Relaxed surfaces of WHf11Sc12N24 (P-6m2)

Miller indices refer to the conventional cell with roughly a = 6.3 Å, c = 15.6 Å. A slab's termination, or an adsorbate's site, needn't be the most stable one. Unless it was free, the lattice is the bulk crystal's, which may come from another functional.

A (10-10) slab (22 Hf, 48 N, 24 Sc and 2 W atoms), relaxed in r2SCAN with the first 64 atoms held:
96
Lattice="6.3112 0 0 0 15.7592 0 0 0 28.675" pbc="T T F"
N 3.156 6.494 11.146
N 3.156 9.265 11.146
Hf 0 2.625 11.16
Sc 3.156 2.611 11.176
N 0 6.507 11.16
N 0 9.252 11.16
Hf 0 13.134 11.16
Sc 3.156 13.148 11.176
N 1.582 1.358 12.074
N 4.729 1.358 12.074
Sc 1.586 5.258 12.076
Sc 4.725 5.258 12.076
Sc 1.586 10.501 12.076
Sc 4.725 10.501 12.076
N 1.582 14.402 12.074
N 4.729 14.402 12.074
Hf 0 0 12.994
W 3.156 0 12.982
N 0 3.919 12.973
N 3.156 3.915 12.982
Hf 0 7.88 12.966
Hf 3.156 7.88 12.982
N 0 11.841 12.973
N 3.156 11.844 12.982
Sc 1.591 2.611 13.886
Sc 4.72 2.611 13.886
N 1.565 6.494 13.9
N 4.746 6.494 13.9
N 1.565 9.265 13.9
N 4.746 9.265 13.9
Sc 1.591 13.148 13.886
Sc 4.72 13.148 13.886
N 0 1.359 14.804
N 3.156 1.358 14.799
Hf 0 5.262 14.804
Sc 3.156 5.258 14.795
Hf 0 10.498 14.804
Sc 3.156 10.501 14.795
N 0 14.401 14.804
N 3.156 14.402 14.799
Hf 1.568 0 15.709
Hf 4.743 0 15.709
N 1.586 3.919 15.72
N 4.725 3.919 15.72
Hf 1.592 7.88 15.723
Hf 4.719 7.88 15.723
N 1.586 11.841 15.72
N 4.725 11.841 15.72
Sc 0 2.611 16.641
Hf 3.156 2.625 16.626
N 0 6.494 16.611
N 3.156 6.507 16.626
N 0 9.265 16.611
N 3.156 9.252 16.626
Sc 0 13.148 16.641
Hf 3.156 13.134 16.626
N 1.573 1.358 17.54
N 4.738 1.358 17.54
Sc 1.57 5.258 17.542
Sc 4.741 5.258 17.542
Sc 1.57 10.501 17.542
Sc 4.741 10.501 17.542
N 1.573 14.402 17.54
N 4.738 14.402 17.54
Hf 0 7.88 7.746
Hf 3.156 7.88 7.724
N 1.596 6.465 8.386
N 4.715 6.465 8.386
N 1.596 9.294 8.386
N 4.715 9.294 8.386
Sc 0 5.263 9.379
Hf 3.156 5.288 9.42
Sc 0 10.496 9.379
Hf 3.156 10.471 9.42
N 1.57 3.887 10.221
N 4.741 3.887 10.221
N 1.57 11.873 10.221
N 4.741 11.873 10.221
Hf 1.556 7.88 10.277
Hf 4.755 7.88 10.277
W 0 0 18.389
Hf 3.156 0 18.41
N 3.156 3.901 18.389
N 3.156 11.858 18.389
N 0 3.94 18.46
N 0 11.819 18.46
Sc 1.563 2.638 19.299
Sc 4.748 2.638 19.299
Sc 1.563 13.121 19.299
Sc 4.748 13.121 19.299
N 0 1.365 20.224
N 0 14.394 20.224
N 3.156 1.377 20.289
N 3.156 14.383 20.289
Hf 1.551 0 20.905
Hf 4.76 0 20.905

A (10-10) slab with H added as an adsorbate (1 H, 22 Hf, 48 N, 24 Sc and 2 W atoms), relaxed in r2SCAN with the first 80 atoms held:
97
Lattice="6.3112 0 0 0 15.7592 0 0 0 28.675" pbc="T T F"
Hf 0 7.88 6.496
Hf 3.156 7.88 6.474
N 1.596 6.465 7.136
N 4.715 6.465 7.136
N 1.596 9.294 7.136
N 4.715 9.294 7.136
Sc 0 5.263 8.129
Sc 0 10.496 8.129
Hf 3.156 5.288 8.17
Hf 3.156 10.471 8.17
N 1.57 3.887 8.971
N 4.741 3.887 8.971
Hf 1.556 7.88 9.027
Hf 4.755 7.88 9.027
N 1.57 11.873 8.971
N 4.741 11.873 8.971
Hf 0 2.625 9.91
Sc 3.156 2.611 9.926
N 0 6.507 9.91
N 3.156 6.494 9.896
N 0 9.252 9.91
N 3.156 9.265 9.896
Hf 0 13.134 9.91
Sc 3.156 13.148 9.926
N 1.582 1.358 10.824
N 4.729 1.358 10.824
Sc 1.586 5.258 10.826
Sc 4.725 5.258 10.826
Sc 1.586 10.501 10.826
Sc 4.725 10.501 10.826
N 1.582 14.402 10.824
N 4.729 14.402 10.824
Hf 0 0 11.744
W 3.156 0 11.732
N 0 3.919 11.723
N 3.156 3.915 11.732
Hf 0 7.88 11.716
Hf 3.156 7.88 11.732
N 0 11.841 11.723
N 3.156 11.844 11.732
Sc 1.591 2.611 12.636
Sc 4.72 2.611 12.636
Sc 1.591 13.148 12.636
Sc 4.72 13.148 12.636
N 1.565 6.494 12.65
N 4.746 6.494 12.65
N 1.565 9.265 12.65
N 4.746 9.265 12.65
N 3.156 1.358 13.549
Sc 3.156 5.258 13.545
Sc 3.156 10.501 13.545
N 3.156 14.402 13.549
N 0 1.359 13.554
Hf 0 5.262 13.554
Hf 0 10.498 13.554
N 0 14.401 13.554
Hf 1.568 0 14.459
Hf 4.743 0 14.459
N 1.586 3.919 14.47
N 4.725 3.919 14.47
Hf 1.592 7.88 14.473
Hf 4.719 7.88 14.473
N 1.586 11.841 14.47
N 4.725 11.841 14.47
Sc 0 2.611 15.391
Hf 3.156 2.625 15.376
N 0 6.494 15.361
N 3.156 6.507 15.376
N 0 9.265 15.361
N 3.156 9.252 15.376
Sc 0 13.148 15.391
Hf 3.156 13.134 15.376
N 1.573 1.358 16.29
N 4.738 1.358 16.29
Sc 1.57 5.258 16.292
Sc 4.741 5.258 16.292
Sc 1.57 10.501 16.292
Sc 4.741 10.501 16.292
N 1.573 14.402 16.29
N 4.738 14.402 16.29
N 3.156 3.898 17.145
N 3.156 11.86 17.145
W 0 0 17.16
Hf 3.156 0 17.151
N 0 3.937 17.217
N 0 11.821 17.217
Sc 1.567 2.638 18.04
Sc 4.745 2.638 18.04
Sc 1.567 13.119 18.039
Sc 4.744 13.119 18.039
N 0 1.366 18.92
N 0 14.391 18.919
N 3.156 1.36 19.057
N 3.156 14.397 19.058
Hf 1.517 -0.001 19.678
Hf 4.795 -0.001 19.678
H 0 0.004 21.131

A (10-10) slab with H added as an adsorbate (1 H, 22 Hf, 48 N, 24 Sc and 2 W atoms), relaxed in r2SCAN with the first 80 atoms held:
97
Lattice="6.3112 0 0 0 15.7592 0 0 0 28.675" pbc="T T F"
Hf 1.551 0 6.52
Hf 4.76 0 6.52
N 3.156 1.377 7.136
N 3.156 14.383 7.136
N 0 1.365 7.201
N 0 14.394 7.201
Sc 1.563 2.638 8.126
Sc 4.748 2.638 8.126
Sc 1.563 13.121 8.126
Sc 4.748 13.121 8.126
W 0 0 9.036
Hf 3.156 0 9.015
N 0 3.94 8.965
N 3.156 3.901 9.036
N 0 11.819 8.965
N 3.156 11.858 9.036
N 1.573 1.358 9.885
N 4.738 1.358 9.885
Sc 1.57 5.258 9.883
Sc 4.741 5.258 9.883
Sc 1.57 10.501 9.883
Sc 4.741 10.501 9.883
N 1.573 14.402 9.885
N 4.738 14.402 9.885
Sc 0 2.611 10.784
Hf 3.156 2.625 10.799
N 0 6.494 10.814
N 3.156 6.507 10.799
N 0 9.265 10.814
N 3.156 9.252 10.799
Sc 0 13.148 10.784
Hf 3.156 13.134 10.799
Hf 1.568 0 11.716
Hf 4.743 0 11.716
N 1.586 3.919 11.705
N 4.725 3.919 11.705
Hf 1.592 7.88 11.702
Hf 4.719 7.88 11.702
N 1.586 11.841 11.705
N 4.725 11.841 11.705
N 0 1.359 12.621
N 3.156 1.358 12.626
Hf 0 5.262 12.621
Sc 3.156 5.258 12.63
Hf 0 10.498 12.621
Sc 3.156 10.501 12.63
N 0 14.401 12.621
N 3.156 14.402 12.626
Sc 1.591 2.611 13.539
Sc 4.72 2.611 13.539
N 1.565 6.494 13.525
N 4.746 6.494 13.525
N 1.565 9.265 13.525
N 4.746 9.265 13.525
Sc 1.591 13.148 13.539
Sc 4.72 13.148 13.539
Hf 0 0 14.431
W 3.156 0 14.443
N 3.156 3.915 14.443
Hf 3.156 7.88 14.443
N 3.156 11.844 14.443
N 0 3.919 14.452
Hf 0 7.88 14.459
N 0 11.841 14.452
Sc 1.586 5.258 15.349
Sc 4.725 5.258 15.349
Sc 1.586 10.501 15.349
Sc 4.725 10.501 15.349
N 1.582 1.358 15.351
N 4.729 1.358 15.351
N 1.582 14.402 15.351
N 4.729 14.402 15.351
Sc 3.156 2.611 16.249
Sc 3.156 13.148 16.249
Hf 0 2.625 16.265
N 0 6.507 16.265
N 3.156 6.494 16.279
N 0 9.252 16.265
N 3.156 9.265 16.279
Hf 0 13.134 16.265
Hf 4.757 7.88 17.145
N 1.573 3.895 17.209
N 4.742 3.891 17.211
Hf 1.556 7.88 17.157
N 1.572 11.864 17.209
N 4.742 11.869 17.211
Sc 0.001 5.276 18.039
Hf 3.153 5.296 18
Sc 0.001 10.484 18.038
Hf 3.153 10.464 17.999
N 1.592 6.453 18.978
N 1.592 9.307 18.978
N 4.71 6.49 19.069
N 4.71 9.271 19.07
Hf 0.052 7.879 19.726
Hf 3.114 7.88 19.745
H 1.569 7.876 21.136

A (10-10) slab with H added as an adsorbate (1 H, 22 Hf, 48 N, 24 Sc and 2 W atoms), relaxed in r2SCAN with the first 80 atoms held:
97
Lattice="6.3112 0 0 0 15.7592 0 0 0 28.675" pbc="T T F"
Hf 1.551 0 6.52
Hf 4.76 0 6.52
N 3.156 1.377 7.136
N 3.156 14.383 7.136
N 0 1.365 7.201
N 0 14.394 7.201
Sc 1.563 2.638 8.126
Sc 4.748 2.638 8.126
Sc 1.563 13.121 8.126
Sc 4.748 13.121 8.126
W 0 0 9.036
Hf 3.156 0 9.015
N 0 3.94 8.965
N 3.156 3.901 9.036
N 0 11.819 8.965
N 3.156 11.858 9.036
N 1.573 1.358 9.885
N 4.738 1.358 9.885
Sc 1.57 5.258 9.883
Sc 4.741 5.258 9.883
Sc 1.57 10.501 9.883
Sc 4.741 10.501 9.883
N 1.573 14.402 9.885
N 4.738 14.402 9.885
Sc 0 2.611 10.784
Hf 3.156 2.625 10.799
N 0 6.494 10.814
N 3.156 6.507 10.799
N 0 9.265 10.814
N 3.156 9.252 10.799
Sc 0 13.148 10.784
Hf 3.156 13.134 10.799
Hf 1.568 0 11.716
Hf 4.743 0 11.716
N 1.586 3.919 11.705
N 4.725 3.919 11.705
Hf 1.592 7.88 11.702
Hf 4.719 7.88 11.702
N 1.586 11.841 11.705
N 4.725 11.841 11.705
N 0 1.359 12.621
N 3.156 1.358 12.626
Hf 0 5.262 12.621
Sc 3.156 5.258 12.63
Hf 0 10.498 12.621
Sc 3.156 10.501 12.63
N 0 14.401 12.621
N 3.156 14.402 12.626
Sc 1.591 2.611 13.539
Sc 4.72 2.611 13.539
N 1.565 6.494 13.525
N 4.746 6.494 13.525
N 1.565 9.265 13.525
N 4.746 9.265 13.525
Sc 1.591 13.148 13.539
Sc 4.72 13.148 13.539
Hf 0 0 14.431
W 3.156 0 14.443
N 3.156 3.915 14.443
Hf 3.156 7.88 14.443
N 3.156 11.844 14.443
N 0 3.919 14.452
Hf 0 7.88 14.459
N 0 11.841 14.452
Sc 1.586 5.258 15.349
Sc 4.725 5.258 15.349
Sc 1.586 10.501 15.349
Sc 4.725 10.501 15.349
N 1.582 1.358 15.351
N 4.729 1.358 15.351
N 1.582 14.402 15.351
N 4.729 14.402 15.351
Sc 3.156 2.611 16.249
Sc 3.156 13.148 16.249
Hf 0 2.625 16.265
N 0 6.507 16.265
N 3.156 6.494 16.279
N 0 9.252 16.265
N 3.156 9.265 16.279
Hf 0 13.134 16.265
Hf 1.548 7.879 17.143
Hf 4.763 7.879 17.143
N 1.57 3.894 17.212
N 4.741 3.894 17.212
N 1.57 11.865 17.212
N 4.741 11.865 17.212
Sc 0 5.264 18.039
Hf 3.156 5.296 17.996
Sc 0 10.494 18.04
Hf 3.156 10.461 17.998
N 1.594 6.483 19.042
N 4.717 6.483 19.042
N 1.594 9.274 19.044
N 4.717 9.274 19.044
Hf 0 7.878 19.663
Hf 3.156 7.878 19.771
H 3.156 7.872 21.675

A (10-10) slab with N added as an adsorbate (22 Hf, 49 N, 24 Sc and 2 W atoms), relaxed in r2SCAN with the first 80 atoms held:
97
Lattice="6.3112 0 0 0 15.7592 0 0 0 28.675" pbc="T T F"
Hf 0 7.88 6.496
Hf 3.156 7.88 6.474
N 1.596 6.465 7.136
N 4.715 6.465 7.136
N 1.596 9.294 7.136
N 4.715 9.294 7.136
Sc 0 5.263 8.129
Sc 0 10.496 8.129
Hf 3.156 5.288 8.17
Hf 3.156 10.471 8.17
N 1.57 3.887 8.971
N 4.741 3.887 8.971
Hf 1.556 7.88 9.027
Hf 4.755 7.88 9.027
N 1.57 11.873 8.971
N 4.741 11.873 8.971
Hf 0 2.625 9.91
Sc 3.156 2.611 9.926
N 0 6.507 9.91
N 3.156 6.494 9.896
N 0 9.252 9.91
N 3.156 9.265 9.896
Hf 0 13.134 9.91
Sc 3.156 13.148 9.926
N 1.582 1.358 10.824
N 4.729 1.358 10.824
Sc 1.586 5.258 10.826
Sc 4.725 5.258 10.826
Sc 1.586 10.501 10.826
Sc 4.725 10.501 10.826
N 1.582 14.402 10.824
N 4.729 14.402 10.824
Hf 0 0 11.744
W 3.156 0 11.732
N 0 3.919 11.723
N 3.156 3.915 11.732
Hf 0 7.88 11.716
Hf 3.156 7.88 11.732
N 0 11.841 11.723
N 3.156 11.844 11.732
Sc 1.591 2.611 12.636
Sc 4.72 2.611 12.636
Sc 1.591 13.148 12.636
Sc 4.72 13.148 12.636
N 1.565 6.494 12.65
N 4.746 6.494 12.65
N 1.565 9.265 12.65
N 4.746 9.265 12.65
N 3.156 1.358 13.549
Sc 3.156 5.258 13.545
Sc 3.156 10.501 13.545
N 3.156 14.402 13.549
N 0 1.359 13.554
Hf 0 5.262 13.554
Hf 0 10.498 13.554
N 0 14.401 13.554
Hf 1.568 0 14.459
Hf 4.743 0 14.459
N 1.586 3.919 14.47
N 4.725 3.919 14.47
Hf 1.592 7.88 14.473
Hf 4.719 7.88 14.473
N 1.586 11.841 14.47
N 4.725 11.841 14.47
Sc 0 2.611 15.391
Hf 3.156 2.625 15.376
N 0 6.494 15.361
N 3.156 6.507 15.376
N 0 9.265 15.361
N 3.156 9.252 15.376
Sc 0 13.148 15.391
Hf 3.156 13.134 15.376
N 1.573 1.358 16.29
N 4.738 1.358 16.29
Sc 1.57 5.258 16.292
Sc 4.741 5.258 16.292
Sc 1.57 10.501 16.292
Sc 4.741 10.501 16.292
N 1.573 14.402 16.29
N 4.738 14.402 16.29
W 0 0.001 17.058
N 3.156 3.924 17.108
N 3.156 11.835 17.108
Hf 3.156 0 17.23
N 0 3.959 17.187
N 0 11.8 17.187
Sc 1.575 2.603 18.063
Sc 4.736 2.604 18.063
Sc 1.575 13.155 18.062
Sc 4.736 13.155 18.062
N 0 1.338 18.816
N 0 14.419 18.816
N 3.156 1.403 19.007
N 3.156 14.355 19.007
Hf 1.412 -0.001 19.806
Hf 4.9 -0.001 19.807
N 0 -0.001 21.176

A (10-10) slab with N added as an adsorbate (22 Hf, 49 N, 24 Sc and 2 W atoms), relaxed in r2SCAN with the first 80 atoms held:
97
Lattice="6.3112 0 0 0 15.7592 0 0 0 28.675" pbc="T T F"
Hf 1.551 0 6.52
Hf 4.76 0 6.52
N 3.156 1.377 7.136
N 3.156 14.383 7.136
N 0 1.365 7.201
N 0 14.394 7.201
Sc 1.563 2.638 8.126
Sc 4.748 2.638 8.126
Sc 1.563 13.121 8.126
Sc 4.748 13.121 8.126
W 0 0 9.036
Hf 3.156 0 9.015
N 0 3.94 8.965
N 3.156 3.901 9.036
N 0 11.819 8.965
N 3.156 11.858 9.036
N 1.573 1.358 9.885
N 4.738 1.358 9.885
Sc 1.57 5.258 9.883
Sc 4.741 5.258 9.883
Sc 1.57 10.501 9.883
Sc 4.741 10.501 9.883
N 1.573 14.402 9.885
N 4.738 14.402 9.885
Sc 0 2.611 10.784
Hf 3.156 2.625 10.799
N 0 6.494 10.814
N 3.156 6.507 10.799
N 0 9.265 10.814
N 3.156 9.252 10.799
Sc 0 13.148 10.784
Hf 3.156 13.134 10.799
Hf 1.568 0 11.716
Hf 4.743 0 11.716
N 1.586 3.919 11.705
N 4.725 3.919 11.705
Hf 1.592 7.88 11.702
Hf 4.719 7.88 11.702
N 1.586 11.841 11.705
N 4.725 11.841 11.705
N 0 1.359 12.621
N 3.156 1.358 12.626
Hf 0 5.262 12.621
Sc 3.156 5.258 12.63
Hf 0 10.498 12.621
Sc 3.156 10.501 12.63
N 0 14.401 12.621
N 3.156 14.402 12.626
Sc 1.591 2.611 13.539
Sc 4.72 2.611 13.539
N 1.565 6.494 13.525
N 4.746 6.494 13.525
N 1.565 9.265 13.525
N 4.746 9.265 13.525
Sc 1.591 13.148 13.539
Sc 4.72 13.148 13.539
Hf 0 0 14.431
W 3.156 0 14.443
N 3.156 3.915 14.443
Hf 3.156 7.88 14.443
N 3.156 11.844 14.443
N 0 3.919 14.452
Hf 0 7.88 14.459
N 0 11.841 14.452
Sc 1.586 5.258 15.349
Sc 4.725 5.258 15.349
Sc 1.586 10.501 15.349
Sc 4.725 10.501 15.349
N 1.582 1.358 15.351
N 4.729 1.358 15.351
N 1.582 14.402 15.351
N 4.729 14.402 15.351
Sc 3.156 2.611 16.249
Sc 3.156 13.148 16.249
Hf 0 2.625 16.265
N 0 6.507 16.265
N 3.156 6.494 16.279
N 0 9.252 16.265
N 3.156 9.265 16.279
Hf 0 13.134 16.265
Hf 1.535 7.88 17.095
N 1.565 3.882 17.201
N 4.746 3.886 17.191
Hf 4.763 7.88 17.172
N 1.565 11.877 17.201
N 4.746 11.873 17.191
Hf 3.167 5.308 18.009
Sc 6.301 5.283 18.047
Hf 3.167 10.451 18.009
Sc 6.301 10.476 18.047
N 1.596 6.508 18.856
N 1.596 9.251 18.857
N 4.696 6.452 19.052
N 4.696 9.307 19.052
Hf 0.144 7.879 19.842
Hf 2.984 7.879 19.888
N 1.547 7.879 21.227
